Relaxed surfaces of MnAl3 (P-6m2)

Miller indices refer to the conventional cell with roughly a = 7.7 Å, c = 7.8 Å. A slab's termination, or an adsorbate's site, needn't be the most stable one. Unless it was free, the lattice is the bulk crystal's, which may come from another functional.

A (21-30) slab (105 Al and 35 Mn atoms, net moment 14.7 μB), relaxed in r2SCAN with the first 50 atoms held:
140
Lattice="8.0421 0 0 0 20.5115 0 0 0 27.1473" pbc="T T F"
Mn 0 13.08 11.336
Al 4.021 4.714 11.402
Al 2.399 12.151 11.515
Al 5.643 12.151 11.515
Al 1.621 20.239 11.565
Al 6.421 20.239 11.565
Al 4.021 18.473 11.842
Al 4.021 10.256 11.879
Mn 0 1.989 12.06
Al 0 8.51 12.215
Mn 0 15.698 12.243
Mn 4.021 0.422 12.366
Al 4.021 7.58 12.394
Mn 4.021 14.129 12.539
Mn 0 5.86 12.725
Al 0 18.163 12.737
Al 2.399 16.318 12.958
Al 5.643 16.318 12.958
Al 1.621 4.072 13.069
Al 6.421 4.072 13.069
Al 0 11.42 13.223
Mn 4.021 3.03 13.27
Al 1.621 13.782 13.542
Al 6.421 13.782 13.542
Al 2.002 1.465 13.571
Al 6.04 1.465 13.571
Al 2.399 9.624 13.703
Al 5.643 9.624 13.703
Al 4.021 12.04 13.939
Mn 0 20.406 13.873
Al 1.621 7.053 14.102
Al 6.421 7.053 14.102
Al 2.399 19.477 14.052
Al 5.643 19.477 14.052
Al 4.021 5.287 14.379
Al 4.021 17.581 14.417
Mn 0 9.314 14.597
Mn 0 2.512 14.78
Al 0 15.835 14.753
Mn 4.021 7.747 14.904
Al 4.021 14.905 14.932
Mn 4.021 0.943 15.077
Al 0 4.977 15.275
Mn 0 13.186 15.263
Al 2.399 3.132 15.496
Al 5.643 3.132 15.496
Al 1.621 11.397 15.607
Al 6.421 11.397 15.607
Mn 4.021 10.356 15.808
Al 0 18.745 15.761
Mn 0 19.974 7.135
Al 0 14.384 7.228
Al 1.807 1.405 7.518
Al 6.235 1.405 7.518
Mn 0 11.793 7.476
Mn 4.021 20.406 7.535
Al 0 3.337 7.936
Al 1.646 9.942 7.999
Al 6.397 9.942 7.999
Al 0 17.372 8.094
Mn 4.021 8.8 8.205
Al 1.993 7.207 8.316
Al 6.049 7.207 8.316
Al 4.021 2.494 8.492
Al 2.585 15.479 8.565
Al 5.457 15.479 8.565
Al 4.021 17.84 8.741
Al 1.919 19.469 8.74
Al 6.123 19.469 8.74
Mn 0 5.714 8.873
Al 2.454 4.607 9.046
Al 5.588 4.607 9.046
Al 1.692 12.897 8.974
Al 6.35 12.897 8.974
Al 4.021 11.171 9.217
Al 0 1.073 9.613
Mn 0 15.266 9.587
Mn 0 8.289 9.678
Mn 4.021 13.628 9.87
Al 4.021 0.237 9.991
Mn 4.021 6.75 9.956
Al 0 10.805 10.188
Mn 0 18.992 10.209
Al 2.41 8.908 10.38
Al 5.632 8.908 10.38
Al 1.665 17.237 10.496
Al 6.377 17.237 10.496
Al 0 4.033 10.702
Mn 4.021 16.203 10.798
Al 2.528 2.38 11.033
Al 5.514 2.38 11.033
Al 1.625 6.417 10.976
Al 6.417 6.417 10.976
Al 2.004 14.65 11.017
Al 6.038 14.65 11.017
Al 1.633 0.599 16.077
Al 6.409 0.599 16.077
Al 2.006 8.768 16.123
Al 6.036 8.768 16.123
Al 2.431 16.958 16.371
Al 5.611 16.958 16.371
Mn 0 7.177 16.482
Al 4.021 19.382 16.493
Al 2.497 6.162 16.656
Al 5.545 6.162 16.656
Al 1.629 14.38 16.666
Al 6.413 14.38 16.666
Al 4.021 12.635 16.878
Al 0 2.666 17.236
Mn 0 16.663 17.227
Mn 0 9.764 17.341
Al 4.021 1.508 17.361
Al 4.021 4.105 17.495
Mn 4.021 15.081 17.471
Mn 4.021 8.26 17.563
Mn 0 0.057 17.793
Al 0 12.25 17.819
Al 2.513 10.561 18.105
Al 5.529 10.561 18.105
Al 0 5.329 18.267
Al 1.658 18.815 18.299
Al 6.384 18.815 18.299
Mn 4.021 17.706 18.393
Al 1.51 7.926 18.61
Al 6.532 7.926 18.61
Mn 0 14.546 18.915
Al 2.053 16.106 18.88
Al 5.989 16.106 18.88
Al 1.758 1.196 19.065
Al 6.284 1.196 19.065
Al 2.459 13.414 19.088
Al 5.583 13.414 19.088
Al 4.021 6.323 19.227
Al 2.214 4.274 19.433
Al 5.828 4.274 19.433
Al 4.021 20.101 19.388
Mn 4.021 2.333 19.715
Mn 0 3.049 19.758
Al 4.021 9.009 20.006
Al 4.021 11.592 20.178
